Relaxed structures from a DFT study of atomic Br adsorbed on bare C54-TiSi2(001)

They can include metastable forms and reference structures, such as a clean host or a free molecule. Learned potentials proposed many of the starting structures, and made any amorphous part.

A slab (1 Br, 64 Si and 32 Ti atoms), relaxed in r2SCAN+rVV10 with the first 48 atoms held:
97
Lattice="12.5473 0 0 -1.763 12.492 0 0 0 23" pbc="T T F"
Si 4.962 0.254 5
Ti 2.242 0.781 5
Si 12.07 1.307 5
Si 9.447 1.816 5
Ti 6.727 2.342 5
Si 4.008 2.869 5
Si 1.384 3.377 5
Ti 11.212 3.904 5
Si 8.493 4.43 5
Si 5.869 4.939 5
Ti 3.15 5.465 5
Si 0.43 5.992 5
Si 10.354 6.5 5
Ti 7.635 7.027 5
Si 4.915 7.553 5
Si 2.292 8.062 5
Ti -0.428 8.588 5
Si 9.4 9.115 5
Si 6.776 9.623 5
Ti 4.057 10.15 5
Si 1.337 10.676 5
Si -1.286 11.184 5
Ti 8.542 11.711 5
Si 5.822 12.238 5
Ti 0 0 7.127
Si 9.828 0.527 7.127
Si 7.204 1.035 7.127
Ti 4.485 1.562 7.127
Si 1.765 2.088 7.127
Si 11.689 2.596 7.127
Ti 8.97 3.123 7.127
Si 6.25 3.65 7.127
Si 3.627 4.158 7.127
Ti 0.907 4.684 7.127
Si 10.735 5.211 7.127
Si 8.112 5.719 7.127
Ti 5.392 6.246 7.127
Si 2.673 6.773 7.127
Si 0.049 7.281 7.127
Ti 9.877 7.808 7.127
Si 7.157 8.334 7.127
Si 4.534 8.842 7.127
Ti 1.815 9.369 7.127
Si -0.905 9.896 7.127
Si 9.019 10.404 7.127
Ti 6.299 10.931 7.127
Si 3.58 11.457 7.127
Si 0.956 11.965 7.127
Ti 11.65 6.256 9.247
Ti 8.091 9.368 9.246
Ti 4.52 12.481 9.243
Si 3.558 0.529 9.258
Si 0.917 1.047 9.264
Si 8.062 2.052 9.255
Si 5.422 2.559 9.328
Ti 2.685 3.126 9.315
Si -0.035 3.712 9.283
Si 9.868 4.191 9.26
Si 4.485 5.173 9.293
Si 1.843 5.719 9.261
Si 8.927 6.823 9.29
Si 6.291 7.318 9.253
Ti 3.606 7.808 9.313
Si 0.885 8.316 9.258
Si 10.821 8.802 9.29
Si 5.359 9.933 9.293
Si 2.741 10.419 9.259
Ti 0.021 10.932 9.334
Si 9.873 11.418 9.259
Si 7.246 11.914 9.293
Ti 10.77 1.564 9.354
Ti 7.183 4.678 9.355
Si 11.265 0.028 11.394
Ti 8.577 0.73 11.395
Si 3.257 1.707 11.357
Ti 0.378 2.386 11.36
Si 10.254 3.087 11.394
Si 7.717 3.159 11.365
Si 2.096 4.526 11.367
Ti 9.357 5.516 11.391
Si 6.669 6.214 11.36
Si 4.11 6.351 11.383
Ti 1.415 7.031 11.404
Ti 5.77 8.618 11.407
Si 3.102 9.264 11.375
Si 0.565 9.471 11.374
Ti 10.402 10.102 11.398
Si 4.952 11.27 11.443
Ti 2.235 11.719 11.397
Si -0.514 12.427 11.405
Si 5.878 1.163 11.463
Si -0.482 5.077 11.478
Si 11.246 7.444 11.461
Si 8.516 8.182 11.463
Si 7.649 10.551 11.464
Ti 4.977 3.863 11.564
Br 5.045 3.857 13.995

A slab (1 Br, 64 Si and 32 Ti atoms), relaxed in r2SCAN+rVV10 with the first 48 atoms held:
97
Lattice="12.5473 0 0 -1.763 12.492 0 0 0 23" pbc="T T F"
Si 4.962 0.254 5
Ti 2.242 0.781 5
Si 12.07 1.307 5
Si 9.447 1.816 5
Ti 6.727 2.342 5
Si 4.008 2.869 5
Si 1.384 3.377 5
Ti 11.212 3.904 5
Si 8.493 4.43 5
Si 5.869 4.939 5
Ti 3.15 5.465 5
Si 0.43 5.992 5
Si 10.354 6.5 5
Ti 7.635 7.027 5
Si 4.915 7.553 5
Si 2.292 8.062 5
Ti -0.428 8.588 5
Si 9.4 9.115 5
Si 6.776 9.623 5
Ti 4.057 10.15 5
Si 1.337 10.676 5
Si -1.286 11.184 5
Ti 8.542 11.711 5
Si 5.822 12.238 5
Ti 0 0 7.127
Si 9.828 0.527 7.127
Si 7.204 1.035 7.127
Ti 4.485 1.562 7.127
Si 1.765 2.088 7.127
Si 11.689 2.596 7.127
Ti 8.97 3.123 7.127
Si 6.25 3.65 7.127
Si 3.627 4.158 7.127
Ti 0.907 4.684 7.127
Si 10.735 5.211 7.127
Si 8.112 5.719 7.127
Ti 5.392 6.246 7.127
Si 2.673 6.773 7.127
Si 0.049 7.281 7.127
Ti 9.877 7.808 7.127
Si 7.157 8.334 7.127
Si 4.534 8.842 7.127
Ti 1.815 9.369 7.127
Si -0.905 9.896 7.127
Si 9.019 10.404 7.127
Ti 6.299 10.931 7.127
Si 3.58 11.457 7.127
Si 0.956 11.965 7.127
Si 0.955 1.089 9.2
Si -0.164 3.802 9.184
Si 6.315 7.275 9.216
Si 7.259 11.922 9.245
Si 3.574 0.549 9.336
Ti 10.778 1.57 9.322
Si 8.086 2.092 9.344
Si 5.45 2.753 9.306
Ti 2.694 3.105 9.277
Si 9.891 4.196 9.273
Ti 7.235 4.667 9.258
Si 1.795 5.705 9.259
Ti 11.643 6.281 9.265
Si 8.923 6.791 9.32
Ti 3.607 7.796 9.252
Si 0.877 8.357 9.269
Si 10.831 8.819 9.302
Ti 8.11 9.34 9.259
Si 5.375 9.891 9.253
Si 2.72 10.421 9.29
Si 9.807 11.39 9.252
Ti 6.274 0.054 9.442
Si 4.529 5.099 9.388
Ti -0.015 11.006 9.43
Si 12.317 0.132 11.169
Si -0.028 2.631 11.186
Si 6.578 6.023 11.234
Si 9.695 2.896 11.27
Si 2.354 4.574 11.329
Ti 8.737 0.57 11.388
Ti 2.179 1.306 11.398
Si 4.671 1.768 11.397
Si 4.082 6.426 11.384
Ti 1.371 6.979 11.375
Si 8.417 8.03 11.447
Ti 5.766 8.474 11.367
Si 3.16 9.14 11.351
Si 0.508 9.422 11.445
Ti 10.238 10.062 11.436
Si 5.141 10.963 11.412
Ti 9.331 5.452 11.512
Si 11.147 7.526 11.462
Ti 2.343 11.662 11.484
Ti 7.042 2.949 11.562
Si -0.537 5.19 11.595
Si 7.59 10.366 11.6
Si -0.174 11.478 12.296
Si 6.365 0.506 12.38
Br 7.759 4.507 13.588

A slab (1 Br, 64 Si and 32 Ti atoms), relaxed in r2SCAN+rVV10 with the first 48 atoms held:
97
Lattice="12.5473 0 0 -1.763 12.492 0 0 0 23" pbc="T T F"
Si 4.962 0.254 5
Ti 2.242 0.781 5
Si 12.07 1.307 5
Si 9.447 1.816 5
Ti 6.727 2.342 5
Si 4.008 2.869 5
Si 1.384 3.377 5
Ti 11.212 3.904 5
Si 8.493 4.43 5
Si 5.869 4.939 5
Ti 3.15 5.465 5
Si 0.43 5.992 5
Si 10.354 6.5 5
Ti 7.635 7.027 5
Si 4.915 7.553 5
Si 2.292 8.062 5
Ti -0.428 8.588 5
Si 9.4 9.115 5
Si 6.776 9.623 5
Ti 4.057 10.15 5
Si 1.337 10.676 5
Si -1.286 11.184 5
Ti 8.542 11.711 5
Si 5.822 12.238 5
Ti 0 0 7.127
Si 9.828 0.527 7.127
Si 7.204 1.035 7.127
Ti 4.485 1.562 7.127
Si 1.765 2.088 7.127
Si 11.689 2.596 7.127
Ti 8.97 3.123 7.127
Si 6.25 3.65 7.127
Si 3.627 4.158 7.127
Ti 0.907 4.684 7.127
Si 10.735 5.211 7.127
Si 8.112 5.719 7.127
Ti 5.392 6.246 7.127
Si 2.673 6.773 7.127
Si 0.049 7.281 7.127
Ti 9.877 7.808 7.127
Si 7.157 8.334 7.127
Si 4.534 8.842 7.127
Ti 1.815 9.369 7.127
Si -0.905 9.896 7.127
Si 9.019 10.404 7.127
Ti 6.299 10.931 7.127
Si 3.58 11.457 7.127
Si 0.956 11.965 7.127
Si 0.885 1.1 9.167
Ti 2.764 3.106 9.216
Si 0.161 3.505 9.208
Si 9.847 4.221 9.215
Si 6.302 7.276 9.219
Si 7.241 11.932 9.249
Si 3.522 0.579 9.328
Si 8.036 2.071 9.329
Si 5.447 2.756 9.294
Ti 7.26 4.673 9.269
Si 4.544 5.094 9.339
Si 1.827 5.673 9.297
Si 8.95 6.813 9.339
Ti 3.597 7.803 9.301
Si 0.875 8.365 9.293
Si 10.822 8.838 9.264
Ti 8.094 9.349 9.254
Si 5.36 9.912 9.255
Si 2.681 10.473 9.268
Si 9.778 11.424 9.25
Ti 6.238 0.07 9.42
Ti 10.765 1.584 9.376
Ti -0.867 6.21 9.38
Ti -0.04 11.02 9.405
Si 11.476 3.969 11.085
Si 12.227 0.168 11.209
Ti 2.025 1.506 11.295
Si 9.454 2.826 11.309
Si 2.302 4.481 11.336
Si 6.608 6.048 11.255
Ti 5.69 8.474 11.348
Si 3.093 9.288 11.342
Ti 8.622 0.529 11.41
Si 4.537 1.845 11.382
Si 4.137 6.258 11.358
Ti 1.531 7.054 11.403
Si 10.918 7.665 11.413
Ti 10.196 10.101 11.412
Si 5.042 10.974 11.413
Ti 6.93 2.96 11.539
Ti 9.309 5.425 11.504
Si 8.327 8.066 11.491
Si 0.446 9.475 11.461
Ti 2.258 11.739 11.459
Si 7.534 10.368 11.577
Si -0.234 11.597 12.231
Si 6.233 0.542 12.341
Si -0.53 5.844 12.35
Br 7.654 4.556 13.583

A slab (64 Si and 32 Ti atoms), relaxed in r2SCAN+rVV10 with the first 48 atoms held:
96
Lattice="12.5473 0 0 -1.763 12.492 0 0 0 23" pbc="T T F"
Si 4.962 0.254 5
Ti 2.242 0.781 5
Si 12.07 1.307 5
Si 9.447 1.816 5
Ti 6.727 2.342 5
Si 4.008 2.869 5
Si 1.384 3.377 5
Ti 11.212 3.904 5
Si 8.493 4.43 5
Si 5.869 4.939 5
Ti 3.15 5.465 5
Si 0.43 5.992 5
Si 10.354 6.5 5
Ti 7.635 7.027 5
Si 4.915 7.553 5
Si 2.292 8.062 5
Ti -0.428 8.588 5
Si 9.4 9.115 5
Si 6.776 9.623 5
Ti 4.057 10.15 5
Si 1.337 10.676 5
Si -1.286 11.184 5
Ti 8.542 11.711 5
Si 5.822 12.238 5
Ti 0 0 7.127
Si 9.828 0.527 7.127
Si 7.204 1.035 7.127
Ti 4.485 1.562 7.127
Si 1.765 2.088 7.127
Si 11.689 2.596 7.127
Ti 8.97 3.123 7.127
Si 6.25 3.65 7.127
Si 3.627 4.158 7.127
Ti 0.907 4.684 7.127
Si 10.735 5.211 7.127
Si 8.112 5.719 7.127
Ti 5.392 6.246 7.127
Si 2.673 6.773 7.127
Si 0.049 7.281 7.127
Ti 9.877 7.808 7.127
Si 7.157 8.334 7.127
Si 4.534 8.842 7.127
Ti 1.815 9.369 7.127
Si -0.905 9.896 7.127
Si 9.019 10.404 7.127
Ti 6.299 10.931 7.127
Si 3.58 11.457 7.127
Si 0.956 11.965 7.127
Si 0.933 1.09 9.205
Si -0.167 3.802 9.186
Ti 3.611 7.792 9.246
Si 7.25 11.934 9.23
Si 3.565 0.542 9.331
Si 8.087 2.068 9.317
Si 5.414 2.736 9.267
Ti 2.678 3.108 9.281
Si 9.912 4.189 9.266
Ti 7.256 4.638 9.258
Si 1.79 5.715 9.256
Ti 11.633 6.287 9.264
Si 8.934 6.81 9.282
Si 6.326 7.218 9.273
Si 0.877 8.365 9.267
Si 10.828 8.833 9.296
Ti 8.102 9.349 9.264
Si 5.37 9.884 9.255
Si 2.723 10.413 9.292
Si 9.806 11.404 9.253
Ti 6.27 0.055 9.447
Ti 10.758 1.596 9.357
Si 4.526 5.094 9.397
Ti -0.016 11.01 9.422
Si 12.257 0.169 11.184
Si 0.006 2.664 11.198
Si 9.514 2.978 11.316
Si 2.324 4.582 11.325
Si 6.603 5.935 11.35
Ti 8.751 0.558 11.381
Ti 2.156 1.282 11.397
Si 4.618 1.736 11.384
Ti 6.895 2.879 11.418
Ti 9.404 5.535 11.404
Si 4.082 6.43 11.382
Ti 1.395 6.997 11.376
Si 8.397 8.008 11.423
Ti 5.757 8.457 11.378
Si 3.173 9.124 11.354
Si 0.508 9.431 11.437
Ti 10.225 10.079 11.421
Si 5.154 10.946 11.411
Si 11.217 7.569 11.454
Ti 2.315 11.642 11.483
Si -0.5 5.204 11.591
Si 7.587 10.303 11.673
Si 6.355 0.492 12.349
Si -0.208 11.474 12.284

A slab (1 Br, 64 Si and 32 Ti atoms), relaxed in rev-vdW-DF2 with the first 48 atoms held:
97
Lattice="12.6175 0 0 -1.7729 12.5619 0 0 0 23.1288" pbc="T T F"
Si 4.99 0.255 5.028
Ti 2.255 0.785 5.028
Si 12.138 1.314 5.028
Si 9.5 1.826 5.028
Ti 6.765 2.355 5.028
Si 4.03 2.885 5.028
Si 1.392 3.396 5.028
Ti 11.275 3.926 5.028
Si 8.541 4.455 5.028
Si 5.902 4.967 5.028
Ti 3.168 5.496 5.028
Si 0.432 6.026 5.028
Si 10.412 6.536 5.028
Ti 7.678 7.066 5.028
Si 4.942 7.595 5.028
Si 2.305 8.107 5.028
Ti -0.43 8.636 5.028
Si 9.453 9.166 5.028
Si 6.814 9.677 5.028
Ti 4.08 10.207 5.028
Si 1.344 10.736 5.028
Si -1.293 11.247 5.028
Ti 8.59 11.777 5.028
Si 5.855 12.306 5.028
Ti 0 0 7.167
Si 9.883 0.53 7.167
Si 7.244 1.041 7.167
Ti 4.51 1.571 7.167
Si 1.775 2.1 7.167
Si 11.755 2.611 7.167
Ti 9.02 3.141 7.167
Si 6.285 3.67 7.167
Si 3.647 4.181 7.167
Ti 0.912 4.71 7.167
Si 10.795 5.24 7.167
Si 8.157 5.751 7.167
Ti 5.422 6.281 7.167
Si 2.688 6.811 7.167
Si 0.049 7.322 7.167
Ti 9.932 7.852 7.167
Si 7.197 8.381 7.167
Si 4.559 8.892 7.167
Ti 1.825 9.421 7.167
Si -0.91 9.951 7.167
Si 9.069 10.462 7.167
Ti 6.334 10.992 7.167
Si 3.6 11.521 7.167
Si 0.961 12.032 7.167
Si 0.954 1.094 9.242
Ti 2.712 3.125 9.308
Si -0.135 3.792 9.262
Si 9.942 4.213 9.331
Ti 7.274 4.694 9.305
Si 1.806 5.722 9.32
Ti 11.71 6.312 9.316
Si 6.339 7.308 9.272
Ti 3.623 7.844 9.31
Si 0.889 8.403 9.32
Si 10.887 8.871 9.346
Ti 8.152 9.396 9.308
Si 5.411 9.95 9.3
Si 2.724 10.486 9.341
Si 9.873 11.456 9.3
Si 7.298 11.992 9.295
Si 3.599 0.574 9.394
Ti 10.832 1.582 9.366
Si 8.124 2.11 9.394
Si 5.471 2.769 9.368
Si 4.553 5.126 9.427
Si 8.978 6.831 9.369
Ti 6.306 0.059 9.48
Ti -0.012 11.065 9.466
Si 12.35 0.151 11.241
Si 6.595 6.034 11.309
Ti 8.772 0.585 11.44
Ti 2.159 1.363 11.434
Si -0.137 2.687 11.356
Si 9.768 2.906 11.356
Si 2.292 4.538 11.417
Si 4.085 6.436 11.44
Ti 1.39 7.019 11.429
Ti 5.795 8.526 11.415
Si 3.177 9.214 11.423
Si 4.671 1.838 11.509
Si 11.197 7.589 11.52
Si 8.456 8.079 11.514
Si 0.52 9.49 11.509
Ti 10.3 10.129 11.483
Si 5.158 11.036 11.469
Ti 2.348 11.76 11.523
Ti 7.08 2.978 11.611
Ti 9.384 5.487 11.554
Si 7.639 10.454 11.648
Si -0.541 5.258 11.677
Si -0.171 11.572 12.341
Si 6.389 0.528 12.432
Br 7.824 4.535 13.635

A slab (1 Br, 64 Si and 32 Ti atoms), relaxed in vdW-DF2 with the first 48 atoms held:
97
Lattice="12.8861 0 0 -1.8106 12.8293 0 0 0 23.621" pbc="T T F"
Si 5.096 0.261 5.135
Ti 2.303 0.802 5.135
Si 12.396 1.342 5.135
Si 9.702 1.865 5.135
Ti 6.909 2.405 5.135
Si 4.116 2.946 5.135
Si 1.421 3.468 5.135
Ti 11.515 4.009 5.135
Si 8.722 4.55 5.135
Si 6.028 5.072 5.135
Ti 3.235 5.613 5.135
Si 0.442 6.154 5.135
Si 10.634 6.676 5.135
Ti 7.841 7.217 5.135
Si 5.048 7.757 5.135
Si 2.354 8.28 5.135
Ti -0.44 8.82 5.135
Si 9.654 9.361 5.135
Si 6.959 9.883 5.135
Ti 4.166 10.424 5.135
Si 1.373 10.964 5.135
Si -1.321 11.486 5.135
Ti 8.773 12.027 5.135
Si 5.979 12.568 5.135
Ti 0 0 7.319
Si 10.093 0.541 7.319
Si 7.399 1.063 7.319
Ti 4.606 1.604 7.319
Si 1.813 2.144 7.319
Si 12.005 2.666 7.319
Ti 9.212 3.207 7.319
Si 6.419 3.749 7.319
Si 3.725 4.27 7.319
Ti 0.931 4.811 7.319
Si 11.025 5.352 7.319
Si 8.331 5.873 7.319
Ti 5.538 6.415 7.319
Si 2.745 6.956 7.319
Si 0.05 7.478 7.319
Ti 10.144 8.019 7.319
Si 7.35 8.559 7.319
Si 4.656 9.081 7.319
Ti 1.864 9.622 7.319
Si -0.929 10.163 7.319
Si 9.262 10.685 7.319
Ti 6.469 11.226 7.319
Si 3.677 11.766 7.319
Si 0.982 12.288 7.319
Si 1.011 1.065 9.436
Si -0.233 3.916 9.407
Si 6.482 7.448 9.441
Si 7.468 12.294 9.396
Ti 11.065 1.607 9.525
Ti 2.775 3.18 9.486
Si 10.179 4.261 9.549
Ti 7.446 4.779 9.492
Si 1.79 5.849 9.509
Ti 3.708 8.004 9.516
Si 0.875 8.618 9.527
Ti 8.316 9.615 9.531
Si 5.546 10.168 9.482
Si 2.78 10.703 9.505
Si 10.091 11.715 9.498
Ti 6.468 0.035 9.647
Si 3.728 0.6 9.579
Si 8.299 2.146 9.595
Si 5.585 2.824 9.609
Si 4.665 5.182 9.63
Ti 11.952 6.458 9.562
Si 9.185 6.998 9.566
Si 11.126 9.052 9.55
Ti -0.006 11.304 9.672
Si 0.152 2.594 11.325
Si 12.717 0.095 11.532
Si 6.829 6.205 11.508
Ti 9.034 0.518 11.609
Ti 2.323 1.242 11.645
Si 9.912 2.909 11.585
Si 2.639 4.751 11.568
Ti 1.403 7.168 11.617
Ti 5.879 8.693 11.587
Si 3.279 9.497 11.621
Ti 9.593 5.578 11.742
Si 4.339 6.523 11.68
Ti 10.457 10.357 11.676
Si 5.336 11.238 11.682
Ti 2.44 11.999 11.705
Si 8.601 8.181 11.792
Si 0.691 9.696 11.796
Si 4.86 1.831 11.868
Ti 7.238 2.94 11.886
Si 11.427 7.91 11.876
Si -0.698 5.704 12.208
Si 7.813 10.421 12.181
Si -0.115 11.75 12.645
Si 6.621 0.459 12.704
Br 7.885 4.474 13.967

A slab (1 Br, 64 Si and 32 Ti atoms), relaxed in optB88-vdW with the first 48 atoms held:
97
Lattice="12.6778 0 0 -1.7814 12.6219 0 0 0 23.2392" pbc="T T F"
Si 5.014 0.257 5.052
Ti 2.265 0.789 5.052
Si 12.195 1.321 5.052
Si 9.545 1.835 5.052
Ti 6.797 2.366 5.052
Si 4.05 2.899 5.052
Si 1.398 3.412 5.052
Ti 11.329 3.945 5.052
Si 8.581 4.476 5.052
Si 5.93 4.99 5.052
Ti 3.183 5.522 5.052
Si 0.434 6.054 5.052
Si 10.462 6.568 5.052
Ti 7.714 7.1 5.052
Si 4.966 7.632 5.052
Si 2.316 8.146 5.052
Ti -0.433 8.677 5.052
Si 9.498 9.21 5.052
Si 6.847 9.723 5.052
Ti 4.099 10.256 5.052
Si 1.351 10.787 5.052
Si -1.299 11.3 5.052
Ti 8.631 11.833 5.052
Si 5.883 12.365 5.052
Ti 0 0 7.201
Si 9.93 0.532 7.201
Si 7.279 1.046 7.201
Ti 4.532 1.578 7.201
Si 1.783 2.11 7.201
Si 11.811 2.623 7.201
Ti 9.063 3.156 7.201
Si 6.315 3.688 7.201
Si 3.665 4.201 7.201
Ti 0.916 4.733 7.201
Si 10.847 5.265 7.201
Si 8.196 5.779 7.201
Ti 5.448 6.311 7.201
Si 2.701 6.843 7.201
Si 0.049 7.357 7.201
Ti 9.98 7.889 7.201
Si 7.231 8.421 7.201
Si 4.581 8.934 7.201
Ti 1.834 9.466 7.201
Si -0.914 9.999 7.201
Si 9.113 10.512 7.201
Ti 6.364 11.045 7.201
Si 3.617 11.576 7.201
Si 0.966 12.089 7.201
Si 0.974 1.086 9.285
Ti 2.723 3.136 9.343
Si -0.163 3.825 9.285
Ti 7.318 4.711 9.344
Si 6.369 7.335 9.308
Si 5.442 10.001 9.341
Si 9.92 11.513 9.347
Si 7.337 12.064 9.307
Si 3.635 0.585 9.439
Ti 10.89 1.588 9.4
Si 8.164 2.116 9.439
Si 5.496 2.783 9.428
Si 9.994 4.223 9.379
Si 1.8 5.742 9.364
Ti 11.765 6.345 9.364
Si 9.023 6.871 9.414
Ti 3.639 7.881 9.362
Si 0.889 8.452 9.364
Si 10.937 8.909 9.391
Ti 8.187 9.446 9.359
Si 2.73 10.544 9.375
Ti 6.345 0.052 9.513
Si 4.586 5.131 9.463
Ti -0.013 11.117 9.509
Si 12.442 0.146 11.296
Si 6.645 6.065 11.35
Si -0.061 2.7 11.353
Si 9.816 2.904 11.403
Ti 5.8 8.556 11.446
Ti 8.852 0.56 11.47
Ti 2.203 1.345 11.476
Si 2.374 4.578 11.451
Si 4.144 6.424 11.475
Ti 1.403 7.052 11.464
Si 3.193 9.303 11.458
Ti 10.337 10.18 11.521
Si 5.208 11.082 11.514
Si 4.728 1.842 11.604
Ti 9.436 5.506 11.596
Si 11.254 7.643 11.588
Si 8.48 8.105 11.58
Si 0.543 9.534 11.568
Ti 2.37 11.821 11.562
Ti 7.125 2.971 11.669
Si -0.565 5.338 11.778
Si 7.671 10.419 11.789
Si -0.155 11.616 12.402
Si 6.461 0.514 12.485
Br 7.868 4.532 13.692

A slab (1 Br, 64 Si and 32 Ti atoms), relaxed in RPBE with the first 48 atoms held:
97
Lattice="12.7079 0 0 -1.7856 12.6519 0 0 0 23.2944" pbc="T T F"
Si 5.026 0.257 5.064
Ti 2.271 0.791 5.064
Si 12.225 1.324 5.064
Si 9.568 1.839 5.064
Ti 6.813 2.372 5.064
Si 4.059 2.906 5.064
Si 1.402 3.42 5.064
Ti 11.355 3.954 5.064
Si 8.602 4.487 5.064
Si 5.944 5.002 5.064
Ti 3.19 5.535 5.064
Si 0.435 6.069 5.064
Si 10.486 6.583 5.064
Ti 7.733 7.117 5.064
Si 4.978 7.65 5.064
Si 2.321 8.165 5.064
Ti -0.433 8.698 5.064
Si 9.52 9.232 5.064
Si 6.863 9.746 5.064
Ti 4.109 10.28 5.064
Si 1.354 10.813 5.064
Si -1.302 11.327 5.064
Ti 8.651 11.861 5.064
Si 5.896 12.395 5.064
Ti 0 0 7.218
Si 9.954 0.534 7.218
Si 7.296 1.048 7.218
Ti 4.542 1.582 7.218
Si 1.788 2.115 7.218
Si 11.839 2.629 7.218
Ti 9.085 3.163 7.218
Si 6.33 3.697 7.218
Si 3.673 4.211 7.218
Ti 0.919 4.744 7.218
Si 10.872 5.278 7.218
Si 8.216 5.792 7.218
Ti 5.461 6.326 7.218
Si 2.707 6.86 7.218
Si 0.05 7.374 7.218
Ti 10.003 7.908 7.218
Si 7.249 8.441 7.218
Si 4.592 8.955 7.218
Ti 1.838 9.489 7.218
Si -0.917 10.023 7.218
Si 9.134 10.537 7.218
Ti 6.38 11.071 7.218
Si 3.626 11.604 7.218
Si 0.968 12.118 7.218
Si 0.961 1.111 9.315
Si -0.144 3.836 9.323
Si 6.387 7.365 9.336
Ti 10.913 1.591 9.439
Si 5.516 2.793 9.43
Ti 2.732 3.148 9.385
Si 10.017 4.245 9.395
Ti 7.325 4.73 9.374
Si 1.831 5.769 9.38
Ti 11.795 6.36 9.374
Si 9.038 6.879 9.442
Ti 3.65 7.902 9.367
Si 0.89 8.464 9.385
Si 10.969 8.932 9.417
Ti 8.209 9.458 9.367
Si 5.441 10.022 9.369
Si 2.752 10.555 9.409
Si 9.934 11.53 9.366
Si 7.356 12.071 9.377
Si 3.613 0.562 9.457
Si 8.183 2.126 9.463
Si 4.587 5.165 9.502
Ti -0.015 11.144 9.54
Ti 6.348 0.058 9.554
Si 12.473 0.128 11.308
Si -0.102 2.68 11.393
Si 9.835 2.932 11.425
Si 6.653 6.1 11.384
Ti 8.814 0.598 11.534
Ti 2.179 1.339 11.536
Si 4.707 1.8 11.547
Si 2.289 4.59 11.487
Si 4.112 6.49 11.512
Ti 1.393 7.069 11.511
Ti 5.839 8.592 11.503
Si 3.195 9.261 11.498
Ti 9.459 5.525 11.649
Si 11.286 7.623 11.593
Si 8.525 8.139 11.585
Si 0.533 9.551 11.588
Ti 10.372 10.186 11.578
Si 5.199 11.113 11.554
Ti 2.364 11.819 11.62
Ti 7.122 2.982 11.708
Si -0.529 5.253 11.72
Si 7.695 10.549 11.695
Si -0.18 11.626 12.448
Si 6.42 0.516 12.54
Br 7.861 4.545 13.777

The free adsorbate (2 Br atoms), relaxed in optB88-vdW:
2
pbc="F F F"
Br 1.153 0.108 -0.032
Br -1.153 -0.108 0.032

A slab (64 Si and 32 Ti atoms), relaxed in rev-vdW-DF2 with the first 48 atoms held:
96
Lattice="12.6175 0 0 -1.7729 12.5619 0 0 0 23.1288" pbc="T T F"
Si 4.99 0.255 5.028
Ti 2.255 0.785 5.028
Si 12.138 1.314 5.028
Si 9.5 1.826 5.028
Ti 6.765 2.355 5.028
Si 4.03 2.885 5.028
Si 1.392 3.396 5.028
Ti 11.275 3.926 5.028
Si 8.541 4.455 5.028
Si 5.902 4.967 5.028
Ti 3.168 5.496 5.028
Si 0.432 6.026 5.028
Si 10.412 6.536 5.028
Ti 7.678 7.066 5.028
Si 4.942 7.595 5.028
Si 2.305 8.107 5.028
Ti -0.43 8.636 5.028
Si 9.453 9.166 5.028
Si 6.814 9.677 5.028
Ti 4.08 10.207 5.028
Si 1.344 10.736 5.028
Si -1.293 11.247 5.028
Ti 8.59 11.777 5.028
Si 5.855 12.306 5.028
Ti 0 0 7.167
Si 9.883 0.53 7.167
Si 7.244 1.041 7.167
Ti 4.51 1.571 7.167
Si 1.775 2.1 7.167
Si 11.755 2.611 7.167
Ti 9.02 3.141 7.167
Si 6.285 3.67 7.167
Si 3.647 4.181 7.167
Ti 0.912 4.71 7.167
Si 10.795 5.24 7.167
Si 8.157 5.751 7.167
Ti 5.422 6.281 7.167
Si 2.688 6.811 7.167
Si 0.049 7.322 7.167
Ti 9.932 7.852 7.167
Si 7.197 8.381 7.167
Si 4.559 8.892 7.167
Ti 1.825 9.421 7.167
Si -0.91 9.951 7.167
Si 9.069 10.462 7.167
Ti 6.334 10.992 7.167
Si 3.6 11.521 7.167
Si 0.961 12.032 7.167
Si 0.902 1.13 9.223
Si 5.44 2.752 9.323
Ti 2.716 3.137 9.284
Si 9.97 4.202 9.321
Ti 7.298 4.675 9.296
Si 1.824 5.719 9.322
Ti 11.724 6.301 9.312
Si 8.999 6.848 9.331
Si 6.346 7.248 9.329
Ti 3.629 7.851 9.329
Si 0.894 8.418 9.319
Si 10.88 8.88 9.337
Ti 8.142 9.403 9.301
Si 5.408 9.952 9.301
Si 2.71 10.503 9.333
Si 9.861 11.471 9.298
Si 7.292 11.994 9.314
Si 3.554 0.593 9.391
Ti 10.797 1.599 9.389
Si 8.115 2.094 9.364
Si -0.043 3.676 9.392
Si 4.563 5.114 9.408
Ti -0.022 11.073 9.445
Ti 6.281 0.07 9.477
Si 12.268 0.2 11.244
Ti 2.036 1.468 11.415
Si 9.592 2.994 11.435
Si 2.209 4.503 11.425
Ti 9.464 5.577 11.447
Si 6.628 5.944 11.423
Si 4.102 6.352 11.414
Ti 1.442 7.047 11.418
Ti 5.763 8.519 11.411
Si 3.155 9.269 11.421
Ti 8.679 0.597 11.454
Si 4.542 1.862 11.484
Ti 6.922 2.914 11.465
Si 11.294 7.636 11.499
Si 8.428 8.076 11.485
Si 0.529 9.535 11.5
Ti 10.306 10.143 11.468
Si 5.12 11.035 11.47
Ti 2.288 11.779 11.509
Si 12.111 2.7 11.607
Si 7.639 10.46 11.642
Si -0.476 5.319 11.678
Si -0.222 11.623 12.301
Si 6.285 0.533 12.393
